Relaxed structures from a DFT study of these cases:
- HfCl4 adsorbed on a full inhibitor layer of trimethoxy(propyl)silane (bound by Si(nPr)(OMe)3 + H* → SiC5H13O2* + CH4O; 2.0 per nm²) on amorphous TiO2 with 4.1 OH per nm²
- the reaction O-H* + HfCl4 → O-HfCl3* + HCl at a full inhibitor layer of trimethoxy(propyl)silane (bound by Si(nPr)(OMe)3 + H* → SiC5H13O2* + CH4O; 2.0 per nm²) on amorphous TiO2 with 4.1 OH per nm²
- the reaction HfCl4 → HfCl4* (between the inhibitors) at a full inhibitor layer of trimethoxy(propyl)silane (bound by Si(nPr)(OMe)3 + H* → SiC5H13O2* + CH4O; 2.0 per nm²) on amorphous TiO2 with 4.1 OH per nm²
- the reaction O-[C5H13O2Si]* + HfCl4 → O-HfCl3* + [C5H13O2Si]Cl* at a full inhibitor layer of trimethoxy(propyl)silane (bound by Si(nPr)(OMe)3 + H* → SiC5H13O2* + CH4O; 2.0 per nm²) on amorphous TiO2 with 4.1 OH per nm²
- HfCl4 adsorbed on a full inhibitor layer of trimethoxy(propyl)silane (bound by Si(nPr)(OMe)3 + H* → SiC5H13O2* + CH4O; 2.0 per nm²), less one molecule per cell, on amorphous TiO2 with 4.1 OH per nm²
- the reaction O-H* + HfCl4 → O-HfCl3* + HCl at a full inhibitor layer of trimethoxy(propyl)silane (bound by Si(nPr)(OMe)3 + H* → SiC5H13O2* + CH4O; 2.0 per nm²), less one molecule per cell, on amorphous TiO2 with 4.1 OH per nm²
- the reaction O-[C5H13O2Si]* + HfCl4 → O-HfCl3* + [C5H13O2Si]Cl* at a full inhibitor layer of trimethoxy(propyl)silane (bound by Si(nPr)(OMe)3 + H* → SiC5H13O2* + CH4O; 2.0 per nm²), less one molecule per cell, on amorphous TiO2 with 4.1 OH per nm²

They can include metastable forms and reference structures, such as a clean host or a free molecule. Learned potentials proposed many of the starting structures, and made any amorphous part.

A slab (C15Cl4H42HfO81Si3Ti36), relaxed in r2SCAN+rVV10 with the first 47 atoms held:
182
Lattice="13 0 0 -6.5 11.2583 0 0 0 30" pbc="T T F"
O 7.145 3.862 6
O -3.152 5.491 6.403
O 4.19 3.112 6.476
O 3.922 0.177 6.751
Ti 8.773 4.061 6.781
O -2.293 8.465 6.923
O 9.6 2.466 7.042
Ti 5.65 3.967 7.07
Ti -2.344 6.75 7.475
Ti 3.905 1.723 7.724
O 5.365 5.664 7.66
Ti -2.189 10.043 7.885
O -0.652 6.258 7.987
Ti 9.406 1.253 8.396
O 8.118 4.448 8.43
O 4.618 8.38 8.356
O 4.009 11.092 8.418
O 5.609 2.754 8.466
O 7.615 0.843 8.588
O 2.293 1.978 8.579
O -0.467 9.516 8.633
O -3.709 9.711 8.83
Ti 5.281 6.845 9.042
O 4.681 0.531 9.054
O -3.212 6.684 9.059
O 7.301 7.459 9.077
O 1.489 4.777 9.332
O 6.505 10.214 9.357
Ti 4.756 9.804 9.48
Ti 6.247 1.338 9.596
Ti 8.244 5.801 9.605
Ti 0.101 5.889 9.558
Ti -5.105 9.102 9.731
O 9.809 2.031 9.945
O 3.756 6.204 9.909
Ti 1.299 1.832 10.098
Ti 0.307 9.35 10.187
O 2.165 9.78 10.227
O -0.526 1.768 10.281
O 6.402 5.481 10.282
O 0.693 7.411 10.531
Ti 2.87 4.807 10.566
O -1.097 5.112 10.661
O 4.293 3.589 10.766
O 5.373 8.192 10.752
O -0.17 11.157 10.923
O 1.778 0.325 10.963
O 6.78 2.573 11.074
Ti 10.989 1.424 11.199
O 8.894 5.03 11.152
O 1.81 3.084 11.333
O -1.37 8.971 11.311
O 4.391 10.72 11.28
Ti 5.806 4.261 11.448
O -4.389 8.748 11.419
Ti -2.461 4.945 11.827
Ti 2.666 10.139 11.945
O 10.686 3.054 12.145
O 1.978 5.523 12.102
O 8.779 0.718 12.163
Ti 1.525 7.303 12.269
Ti -2.855 8.569 12.322
O 4.707 5.617 12.382
Ti 5.081 7.535 12.377
O 3.137 8.151 12.367
O 0.946 9.33 12.417
O -2.477 6.758 12.522
Ti 2.163 0.075 12.724
Ti 7.447 1.836 12.682
Ti -0.733 10.361 12.689
O -2.693 10.563 12.783
O 6.815 7.023 12.972
O 11.947 1.21 13.072
Ti 1.863 3.389 13.197
O 6.324 3.876 13.312
O 6.278 0.721 13.481
O 5.445 8.983 13.541
O 2.141 1.635 13.586
O -5.571 10.325 13.587
O -2.245 4.756 13.78
O 0.414 6.866 13.768
Ti -1.452 3.014 13.869
O 0.251 3.719 13.912
H 0.365 5.921 13.999
Ti 7.305 8.362 14.041
Ti 5.445 10.855 13.962
O 8.365 2.591 14.142
O -3.772 8.186 14.061
O -1.061 9.15 14.066
O 3.547 10.632 14.119
O 3.24 4.015 14.191
Ti 4.754 4.961 14.205
Ti -3.015 6.414 14.398
O 4.339 6.668 14.727
O 8.446 5.631 14.908
H 7.17 0.402 14.964
Ti 7.448 4.135 15.039
O 1.523 9.009 15.237
Ti -0.073 8.205 15.303
O 10.802 2.472 15.388
H -3.905 10.434 15.527
O 12.433 0.034 15.614
O 7.873 0.403 15.642
O 5.848 4.627 15.677
O -1.82 6.718 15.706
O 6.766 7.988 15.717
Ti 2.801 10.168 15.745
Ti 9.086 1.925 15.839
H 1.594 2.167 15.841
Ti 5.05 7.558 16.175
O 4.109 9.083 16.382
O 8.188 3.269 16.542
H 0.255 2.958 16.639
C -3.782 10.69 16.583
H 3.207 0.409 16.655
H 3.742 2.787 16.697
Cl 0.93 6.261 16.702
C 1.022 2.191 16.774
Si 0.293 0.505 16.933
O 9.794 0.465 16.941
O -0.68 8.662 16.928
H 2.872 4.291 16.973
H -3.148 9.933 17.036
O -5.036 10.684 17.264
H 10.682 0.455 17.381
C 3.183 3.358 17.445
H -0.338 11.033 17.358
O 4.958 6.703 17.744
Hf -1.391 6.947 17.653
C 1.976 2.568 17.929
O 12.157 0.377 18.124
H 5.594 1.939 18.068
H 7.562 5.597 18.208
H 3.858 3.603 18.264
Cl -3.527 7.662 18.344
C -0.611 11.103 18.412
H 2.325 1.671 18.453
H 3.89 9.143 18.535
O 1.906 9.658 18.454
H -1.628 10.71 18.487
H 1.422 3.154 18.669
H 6.723 4.165 18.729
Cl -1.385 4.79 18.733
H 6.475 8.795 18.771
C 5.931 1.308 18.895
C 7.003 5.175 19.05
H 6.96 1.621 19.104
H 2.552 6.093 19.149
Si 5.458 6.175 19.224
C 3.075 9.311 19.228
H -0.642 2.088 19.298
Si 0.544 9.981 19.295
C 12.307 1.002 19.402
H 2.899 8.397 19.797
H 0.206 0.635 19.901
H 4.031 1.213 19.919
O 4.303 5.257 19.915
Cl -0.249 8.029 19.851
C 6.397 8.632 19.852
H 3.329 10.126 19.908
H 11.434 0.744 20.002
H 8.857 4.651 20.011
C 5.05 1.56 20.111
C 2.944 5.635 20.062
O 5.61 7.498 20.18
H 4.999 2.623 20.349
H 2.361 4.737 20.274
C 7.907 5.117 20.288
H 7.409 8.527 20.251
H 5.931 9.513 20.298
H 8.157 6.135 20.602
O 0.889 10.584 20.757
H 2.828 6.332 20.899
H 5.424 1.028 20.988
H 7.101 3.32 21.196
C 7.289 4.363 21.459
H 6.334 4.802 21.758
H 1.924 9.142 21.858
C 1.219 9.965 21.991
H 7.952 4.375 22.327
H 0.317 9.584 22.474
H 1.673 10.722 22.63

A slab (C15Cl4H42HfO81Si3Ti36), relaxed in r2SCAN+rVV10 with the first 47 atoms held:
182
Lattice="13 0 0 -6.5 11.2583 0 0 0 30" pbc="T T F"
O 7.145 3.862 6
O -3.152 5.491 6.403
O 4.19 3.112 6.476
O 3.922 0.177 6.751
Ti 8.773 4.061 6.781
O -2.293 8.465 6.923
O 9.6 2.466 7.042
Ti 5.65 3.967 7.07
Ti -2.344 6.75 7.475
Ti 3.905 1.723 7.724
O 5.365 5.664 7.66
Ti -2.189 10.043 7.885
O -0.652 6.258 7.987
Ti 9.406 1.253 8.396
O 8.118 4.448 8.43
O 4.618 8.38 8.356
O 4.009 11.092 8.418
O 5.609 2.754 8.466
O 7.615 0.843 8.588
O 2.293 1.978 8.579
O -0.467 9.516 8.633
O -3.709 9.711 8.83
Ti 5.281 6.845 9.042
O 4.681 0.531 9.054
O -3.212 6.684 9.059
O 7.301 7.459 9.077
O 1.489 4.777 9.332
O 6.505 10.214 9.357
Ti 4.756 9.804 9.48
Ti 6.247 1.338 9.596
Ti 8.244 5.801 9.605
Ti 0.101 5.889 9.558
Ti -5.105 9.102 9.731
O 9.809 2.031 9.945
O 3.756 6.204 9.909
Ti 1.299 1.832 10.098
Ti 0.307 9.35 10.187
O 2.165 9.78 10.227
O -0.526 1.768 10.281
O 6.402 5.481 10.282
O 0.693 7.411 10.531
Ti 2.87 4.807 10.566
O -1.097 5.112 10.661
O 4.293 3.589 10.766
O 5.373 8.192 10.752
O -0.17 11.157 10.923
O 1.778 0.325 10.963
O 6.78 2.572 11.079
Ti 10.99 1.426 11.201
O 8.894 5.031 11.152
O 1.808 3.085 11.332
O -1.379 8.977 11.288
O 4.391 10.72 11.283
Ti 5.803 4.265 11.449
O -4.384 8.762 11.422
Ti -2.46 4.949 11.827
Ti 2.669 10.125 11.945
O 10.688 3.059 12.145
O 1.971 5.524 12.1
O 8.783 0.71 12.162
Ti 1.517 7.3 12.274
Ti -2.842 8.572 12.324
O 4.699 5.617 12.374
Ti 5.081 7.533 12.378
O 3.13 8.153 12.369
O 0.939 9.33 12.411
O -2.476 6.759 12.52
Ti 2.16 0.073 12.726
Ti 7.458 1.824 12.675
Ti -0.737 10.37 12.674
O -2.689 10.578 12.775
O 6.811 7.028 12.961
O 11.94 1.212 13.078
Ti 1.861 3.389 13.195
O 6.313 3.89 13.316
O 6.281 0.713 13.48
O 5.441 8.99 13.532
O 2.14 1.636 13.587
O -5.572 10.335 13.606
O -2.241 4.761 13.784
O 0.415 6.855 13.778
Ti -1.451 3.018 13.871
O 0.252 3.721 13.918
H 0.372 5.911 14.012
Ti 7.305 8.374 14.027
O -1.095 9.115 14.017
Ti 5.425 10.855 13.968
O 8.362 2.594 14.127
O -3.779 8.18 14.056
O 3.538 10.635 14.143
O 3.238 4.018 14.186
Ti 4.756 4.959 14.2
Ti -3.02 6.413 14.401
O 4.352 6.674 14.713
H 7.168 0.402 14.95
O 8.44 5.631 14.904
Ti 7.439 4.137 15.036
O 1.5 9.025 15.202
Ti -0.093 8.223 15.285
O 10.798 2.48 15.389
O 12.396 0.033 15.625
O 7.866 0.407 15.633
O 5.842 4.627 15.679
O -1.854 6.738 15.732
O 6.777 8.005 15.707
Ti 9.082 1.923 15.827
H 1.481 2.202 15.85
Ti 2.783 10.157 15.773
H -3.822 9.745 15.905
H 2.792 0.266 15.953
Ti 5.066 7.555 16.162
O 4.095 9.059 16.376
O 8.18 3.265 16.532
H 3.704 2.756 16.612
C -3.857 10.62 16.556
Cl 0.908 6.335 16.749
C 0.976 2.171 16.821
H 0.2 2.942 16.776
O 9.777 0.474 16.944
O -0.718 8.738 16.885
Si 0.249 0.48 16.952
H 2.828 4.247 16.954
H -3.04 10.538 17.269
O -5.091 10.649 17.27
H -0.266 11.178 17.292
H 10.66 0.46 17.398
C 3.177 3.31 17.395
O 4.998 6.665 17.717
Hf -1.432 7.052 17.666
C 2.007 2.494 17.925
O 12.112 0.344 18.143
H 5.675 2.068 18.082
H 3.889 3.553 18.183
H 7.654 5.729 18.241
O 1.899 9.598 18.257
H 2.396 1.571 18.371
Cl -3.534 7.828 18.38
C -0.509 11.223 18.355
H 3.044 7.894 18.482
H -1.522 10.821 18.451
H 1.509 3.036 18.734
H 6.891 4.235 18.707
Cl -1.409 4.925 18.804
H 6.357 8.857 18.841
H 3.877 9.426 18.845
C 6.031 1.411 18.88
C 2.947 8.871 18.944
H 7.061 1.723 19.086
C 7.098 5.254 19.056
H 2.476 5.645 19.196
Si 5.489 6.15 19.204
Si 0.64 10.061 19.19
H -0.753 2.072 19.305
C 12.244 0.985 19.417
Cl -0.268 8.199 19.849
H 0.164 0.662 19.91
H 4.145 1.273 19.925
O 4.386 5.153 19.866
C 6.31 8.622 19.911
H 11.388 0.69 20.024
H 2.714 8.745 20.002
C 5.168 1.609 20.118
H 8.959 4.845 20.058
C 3.026 5.46 20.125
O 5.526 7.469 20.179
C 7.967 5.221 20.322
H 7.332 8.49 20.274
H 5.122 2.661 20.406
H 5.857 9.469 20.43
H 2.578 4.601 20.628
O 1.16 10.679 20.589
H 8.123 6.243 20.684
H 2.938 6.334 20.777
H 5.552 1.036 20.966
H 7.287 3.328 21.13
C 7.382 4.371 21.442
H 6.387 4.718 21.732
C 1.31 10.201 21.914
H 2.206 9.581 22.005
H 0.44 9.617 22.222
H 8.02 4.398 22.329
H 1.41 11.066 22.569

A slab (C10Cl4H30HfO79Si2Ti36), relaxed in r2SCAN+rVV10 with the first 47 atoms held:
162
Lattice="13 0 0 -6.5 11.2583 0 0 0 30" pbc="T T F"
O 7.145 3.862 6
O -3.152 5.491 6.403
O 4.19 3.112 6.476
O 3.922 0.177 6.751
Ti 8.773 4.061 6.781
O -2.293 8.465 6.923
O 9.6 2.466 7.042
Ti 5.65 3.967 7.07
Ti -2.344 6.75 7.475
Ti 3.905 1.723 7.724
O 5.365 5.664 7.66
Ti -2.189 10.043 7.885
O -0.652 6.258 7.987
Ti 9.406 1.253 8.396
O 8.118 4.448 8.43
O 4.618 8.38 8.356
O 4.009 11.092 8.418
O 5.609 2.754 8.466
O 7.615 0.843 8.588
O 2.293 1.978 8.579
O -0.467 9.516 8.633
O -3.709 9.711 8.83
Ti 5.281 6.845 9.042
O 4.681 0.531 9.054
O -3.212 6.684 9.059
O 7.301 7.459 9.077
O 1.489 4.777 9.332
O 6.505 10.214 9.357
Ti 4.756 9.804 9.48
Ti 6.247 1.338 9.596
Ti 8.244 5.801 9.605
Ti 0.101 5.889 9.558
Ti -5.105 9.102 9.731
O 9.809 2.031 9.945
O 3.756 6.204 9.909
Ti 1.299 1.832 10.098
Ti 0.307 9.35 10.187
O 2.165 9.78 10.227
O -0.526 1.768 10.281
O 6.402 5.481 10.282
O 0.693 7.411 10.531
Ti 2.87 4.807 10.566
O -1.097 5.112 10.661
O 4.293 3.589 10.766
O 5.373 8.192 10.752
O -0.17 11.157 10.923
O 1.778 0.325 10.963
O 6.785 2.573 11.071
Ti 10.992 1.428 11.203
O 8.901 5.051 11.158
O 1.814 3.077 11.345
O -1.363 8.972 11.317
O 4.393 10.717 11.291
Ti 5.807 4.26 11.444
O -4.393 8.742 11.413
Ti -2.452 4.961 11.838
Ti 2.668 10.133 11.955
O 10.684 3.074 12.141
O 1.98 5.53 12.105
O 8.784 0.715 12.164
Ti 1.531 7.302 12.254
Ti -2.865 8.568 12.317
O 4.697 5.603 12.366
Ti 5.086 7.522 12.376
O 3.135 8.152 12.353
O 0.939 9.338 12.421
O -2.456 6.771 12.531
Ti 2.155 0.057 12.728
Ti 7.461 1.837 12.674
Ti -0.732 10.376 12.667
O -2.685 10.55 12.787
O 11.936 1.214 13.036
O 6.815 7.01 12.967
Ti 1.89 3.352 13.219
O 6.315 3.882 13.314
O 6.279 0.723 13.473
O 5.444 8.965 13.531
O 2.151 1.604 13.615
O -5.58 10.31 13.567
O 0.372 6.881 13.733
Ti -1.426 3.016 13.848
O -2.171 4.786 13.794
O 0.291 3.686 13.937
Ti 5.383 10.839 13.917
H 0.357 5.942 13.992
O -3.775 8.185 14.045
Ti 7.298 8.353 14.046
O 8.38 2.615 14.106
O -1.042 9.163 14.107
O 3.519 10.569 14.138
O 3.264 3.987 14.224
Ti 4.76 4.957 14.188
Ti -2.957 6.442 14.422
O 4.317 6.679 14.662
H 7.203 0.389 14.92
O 8.51 5.624 14.916
Ti 7.471 4.161 15.019
O 1.452 8.97 15.245
O 10.801 2.43 15.323
Ti -0.124 8.141 15.271
H -3.413 10.238 15.291
O 12.403 0.045 15.541
O 7.909 0.398 15.594
O 5.872 4.704 15.667
O -1.77 6.918 15.689
O 6.74 7.926 15.697
Ti 9.1 1.918 15.803
Ti 2.758 10.106 15.822
Ti 5.02 7.51 16.143
H 1.656 2.255 16.179
H 3.229 0.422 16.326
C -3.547 10.622 16.304
O 4.081 9.031 16.415
O 8.157 3.247 16.496
Cl 0.902 6.146 16.547
O -4.881 10.411 16.739
Si 0.415 0.235 16.826
H 5.782 0.532 16.809
O 9.86 0.467 16.903
C 1.016 1.968 17.021
H 0.161 2.655 16.999
H -2.887 10.055 16.959
O -0.566 8.652 17.142
H 10.756 0.402 17.284
H 5.712 2.988 17.654
H 2.925 3.879 17.741
Cl -2.11 4.426 17.681
H 5.269 5.675 17.721
O 4.905 6.569 17.675
Hf -1.329 6.644 17.772
C 5.856 0.237 17.858
O 1.731 9.758 17.853
Si 0.087 9.82 18.12
O 5.936 11.096 18.081
H 4.823 0.179 18.225
H 7.62 1.415 18.279
C 1.782 2.137 18.346
H 2.633 1.444 18.372
Cl -3.309 7.702 18.511
C 2.273 3.561 18.559
H 1.433 4.255 18.6
C 6.608 1.299 18.672
C 5.889 2.641 18.675
H 2.988 8.388 18.779
H 5.88 9.147 18.8
H 3.51 10.093 18.835
C 2.662 9.419 18.914
C 6.239 10.136 19.095
H 1.13 1.848 19.177
H 4.921 2.557 19.172
H 6.475 3.404 19.191
H -5.685 10.078 19.266
H 2.828 3.66 19.495
H 6.729 0.951 19.704
O -0.089 9.455 19.683
Cl -0.16 6.397 19.805
H 2.174 9.534 19.878
H 5.74 10.444 20.014
H -2.041 10.113 20.05
C -1.174 9.693 20.566
H -1.466 8.746 21.018
H -0.85 10.386 21.346

A slab (C10Cl4H30HfO79Si2Ti36), relaxed in r2SCAN+rVV10 with the first 47 atoms held:
162
Lattice="13 0 0 -6.5 11.2583 0 0 0 30" pbc="T T F"
O 7.145 3.862 6
O -3.152 5.491 6.403
O 4.19 3.112 6.476
O 3.922 0.177 6.751
Ti 8.773 4.061 6.781
O -2.293 8.465 6.923
O 9.6 2.466 7.042
Ti 5.65 3.967 7.07
Ti -2.344 6.75 7.475
Ti 3.905 1.723 7.724
O 5.365 5.664 7.66
Ti -2.189 10.043 7.885
O -0.652 6.258 7.987
Ti 9.406 1.253 8.396
O 8.118 4.448 8.43
O 4.618 8.38 8.356
O 4.009 11.092 8.418
O 5.609 2.754 8.466
O 7.615 0.843 8.588
O 2.293 1.978 8.579
O -0.467 9.516 8.633
O -3.709 9.711 8.83
Ti 5.281 6.845 9.042
O 4.681 0.531 9.054
O -3.212 6.684 9.059
O 7.301 7.459 9.077
O 1.489 4.777 9.332
O 6.505 10.214 9.357
Ti 4.756 9.804 9.48
Ti 6.247 1.338 9.596
Ti 8.244 5.801 9.605
Ti 0.101 5.889 9.558
Ti -5.105 9.102 9.731
O 9.809 2.031 9.945
O 3.756 6.204 9.909
Ti 1.299 1.832 10.098
Ti 0.307 9.35 10.187
O 2.165 9.78 10.227
O -0.526 1.768 10.281
O 6.402 5.481 10.282
O 0.693 7.411 10.531
Ti 2.87 4.807 10.566
O -1.097 5.112 10.661
O 4.293 3.589 10.766
O 5.373 8.192 10.752
O -0.17 11.157 10.923
O 1.778 0.325 10.963
O 6.771 2.583 11.099
Ti 10.989 1.416 11.208
O 8.891 5.052 11.162
O 1.775 3.077 11.343
O -1.373 8.991 11.267
O 4.405 10.698 11.324
O -4.339 8.769 11.401
Ti 5.786 4.278 11.458
Ti -2.457 4.948 11.825
Ti 2.652 10.111 11.964
O 8.787 0.729 12.128
O 10.708 3.068 12.121
O 1.977 5.573 12.063
Ti 1.518 7.305 12.293
O 3.13 8.173 12.344
Ti -2.812 8.568 12.314
O 4.719 5.62 12.366
Ti 5.081 7.498 12.397
O 0.917 9.367 12.418
O -2.409 6.764 12.52
Ti -0.762 10.443 12.621
Ti 7.479 1.822 12.66
Ti -4.431 11.21 12.701
O -2.712 10.584 12.751
O 6.853 7.119 12.907
O 11.867 1.199 13.078
Ti 1.826 3.181 13.19
O -5.839 10.201 13.255
O 6.302 3.98 13.396
O 6.252 0.749 13.462
O 3.499 3.632 13.619
O 1.896 1.449 13.652
O -2.235 4.749 13.773
O 0.469 6.835 13.829
O 5.307 8.82 13.839
Ti -1.441 3.001 13.859
O 0.254 3.721 13.942
H 0.28 5.886 13.942
Ti 5.282 10.782 13.91
O -3.751 8.177 14.041
Ti 7.361 8.402 14.041
O -1.139 9.161 13.989
O 8.378 2.643 14.079
O 3.424 10.574 14.083
Ti 4.658 4.867 14.217
Ti -2.911 6.425 14.402
O 4.248 6.636 14.518
O 8.51 5.614 14.949
H 7.026 0.417 15.042
Ti 7.488 4.18 15.017
Ti -0.319 8.196 15.23
O 1.476 8.789 15.187
O 10.784 2.46 15.366
O -1.626 6.843 15.531
O 5.908 11.145 15.545
O 7.811 0.378 15.618
Ti 5.011 7.757 15.744
O 6.821 7.901 15.696
O -4.629 10.393 15.726
H -2.574 10.622 15.666
Ti 9.065 1.892 15.76
O 5.842 4.729 15.767
Ti 2.573 10.042 15.77
H 0.703 2.371 16.117
Cl 2.911 4.643 16.227
O 4.068 9.134 16.34
C -3.338 10.224 16.334
O 8.172 3.236 16.476
H -3.155 9.163 16.498
Si -5.782 11.24 16.554
H 2.26 1.821 16.667
H 10.813 0.446 16.848
O 9.845 0.457 16.82
O -0.561 9.032 16.846
C 1.186 1.741 16.873
H -3.274 10.754 17.289
O 4.793 6.718 17.375
Cl 5.006 2.207 17.542
Hf 5.006 4.587 17.724
H -1.107 3.023 17.809
H 7.765 8.656 17.816
O 1.806 9.621 17.793
H -0.287 6.289 17.917
H 1.462 6.653 17.955
H 4.212 7.105 18.042
O 6.868 10.538 17.972
C 0.888 2.301 18.269
H 1.352 3.289 18.348
Si 0.204 9.259 18.254
C 7.157 9.249 18.499
H 11.922 1.431 18.586
C -0.601 2.417 18.566
C 0.541 6.622 18.551
H 3.718 9.666 18.569
H 6.225 8.709 18.679
Cl 7.05 4.975 18.826
H 6.4 0.309 18.863
C 2.7 9.84 18.913
H 1.369 1.677 19.028
O 0.249 7.893 19.131
H -1.565 10.662 19.073
C -0.486 10.626 19.272
H 2.612 10.868 19.263
H 0.687 5.905 19.356
H -5.321 9.372 19.449
H -0.777 2.879 19.539
Cl 3.592 4.922 19.61
H 2.449 9.141 19.712
C -0.257 10.578 20.79
H 0.814 10.54 21.011
H 6.064 1.46 21.098
H -0.681 9.655 21.196
H 4.554 0.579 21.303
C 5.631 0.533 21.482
H 5.795 0.5 22.562

A slab (C10Cl4H30HfO79Si2Ti36), relaxed in r2SCAN+rVV10 with the first 47 atoms held:
162
Lattice="13 0 0 -6.5 11.2583 0 0 0 30" pbc="T T F"
O 7.145 3.862 6
O -3.152 5.491 6.403
O 4.19 3.112 6.476
O 3.922 0.177 6.751
Ti 8.773 4.061 6.781
O -2.293 8.465 6.923
O 9.6 2.466 7.042
Ti 5.65 3.967 7.07
Ti -2.344 6.75 7.475
Ti 3.905 1.723 7.724
O 5.365 5.664 7.66
Ti -2.189 10.043 7.885
O -0.652 6.258 7.987
Ti 9.406 1.253 8.396
O 8.118 4.448 8.43
O 4.618 8.38 8.356
O 4.009 11.092 8.418
O 5.609 2.754 8.466
O 7.615 0.843 8.588
O 2.293 1.978 8.579
O -0.467 9.516 8.633
O -3.709 9.711 8.83
Ti 5.281 6.845 9.042
O 4.681 0.531 9.054
O -3.212 6.684 9.059
O 7.301 7.459 9.077
O 1.489 4.777 9.332
O 6.505 10.214 9.357
Ti 4.756 9.804 9.48
Ti 6.247 1.338 9.596
Ti 8.244 5.801 9.605
Ti 0.101 5.889 9.558
Ti -5.105 9.102 9.731
O 9.809 2.031 9.945
O 3.756 6.204 9.909
Ti 1.299 1.832 10.098
Ti 0.307 9.35 10.187
O 2.165 9.78 10.227
O -0.526 1.768 10.281
O 6.402 5.481 10.282
O 0.693 7.411 10.531
Ti 2.87 4.807 10.566
O -1.097 5.112 10.661
O 4.293 3.589 10.766
O 5.373 8.192 10.752
O -0.17 11.157 10.923
O 1.778 0.325 10.963
O 6.782 2.577 11.077
Ti 10.996 1.418 11.199
O 8.903 5.041 11.154
O 1.807 3.088 11.335
O -1.357 8.968 11.318
O 4.381 10.717 11.269
O -4.401 8.754 11.427
Ti 5.799 4.274 11.453
Ti -2.452 4.95 11.835
Ti 2.677 10.126 11.944
O 10.701 3.058 12.136
O 1.982 5.53 12.109
O 8.794 0.704 12.182
Ti 1.541 7.309 12.248
Ti -2.862 8.564 12.315
O 4.696 5.633 12.36
Ti 5.104 7.549 12.392
O 3.143 8.171 12.366
O 0.943 9.334 12.423
O -2.453 6.762 12.521
Ti 2.182 0.07 12.73
Ti 7.465 1.829 12.664
Ti -0.725 10.368 12.676
O -2.67 10.54 12.791
O 6.824 7.036 12.967
O 11.963 1.185 13.054
Ti 1.911 3.384 13.208
O 6.298 3.924 13.318
O 6.269 0.725 13.462
O 5.483 9.03 13.507
O 2.238 1.637 13.571
O 0.379 6.894 13.718
O -5.518 10.352 13.651
Ti -1.413 2.999 13.836
O -2.168 4.769 13.786
O 0.306 3.667 13.934
H 0.384 5.958 13.99
Ti 7.337 8.39 14.028
Ti 5.404 10.865 14.022
O 8.352 2.639 14.089
O -3.736 8.191 14.054
O -1.031 9.155 14.124
O 3.264 4.05 14.223
Ti 4.772 5.001 14.193
O 3.553 10.607 14.219
Ti -2.926 6.433 14.417
O 4.377 6.745 14.656
H 7.186 0.413 14.88
O 8.52 5.659 14.897
Ti 7.478 4.194 15.012
O 10.793 2.375 15.278
Ti -0.109 8.128 15.279
O 1.435 9.006 15.286
O 7.885 0.427 15.563
O 12.446 0.022 15.668
O 5.88 4.718 15.673
O -1.706 6.82 15.689
O 6.779 8.016 15.686
Ti 9.08 1.934 15.791
H 2.025 1.699 15.945
Ti 2.738 10.151 15.878
Ti 5.05 7.586 16.148
H -3.64 10.824 16.431
H 5.659 0.189 16.546
H 0.739 2.763 16.462
O 8.21 3.317 16.481
Cl 1.061 6.129 16.458
H -4.178 9.125 16.493
O 4.063 9.066 16.462
C 1.349 1.911 16.782
O 9.771 0.527 16.94
H 3.963 2.864 16.926
Si 0.28 0.422 17.021
C -4.083 10.047 17.066
O -0.57 8.523 17.183
H 2.868 4.208 17.26
H 10.661 0.588 17.393
C 5.717 0.108 17.635
Cl -1.61 4.129 17.636
H 5.269 5.666 17.581
O 4.936 6.573 17.626
O -5.352 10.427 17.58
H 6.096 2.234 17.683
C 3.286 3.288 17.674
Hf -1.16 6.446 17.735
H -3.417 9.848 17.905
O 1.668 9.789 17.894
H 4.677 0.062 17.975
C 2.18 2.297 18.017
O 12.061 0.626 18.111
Si 0.013 9.768 18.115
H 7.475 1.274 18.155
C 6.388 1.349 18.252
H 2.623 1.4 18.468
H 3.874 3.551 18.557
Cl -3.262 7.096 18.577
H 1.526 2.732 18.778
H 2.843 8.32 18.787
C 2.581 9.366 18.943
H 3.473 9.985 18.869
C 12.23 0.974 19.488
H -0.679 2.057 19.591
C 6.037 1.563 19.719
Cl 0.091 6.397 19.736
O -0.18 9.497 19.695
H 0.112 0.479 19.898
H 4.953 1.617 19.859
H 2.105 9.493 19.912
H 11.347 0.635 20.029
H -2.18 10.042 19.985
H 6.467 2.497 20.085
H 6.415 0.754 20.346
C -1.361 9.515 20.485
H -1.672 8.491 20.693
H -1.137 10.026 21.422
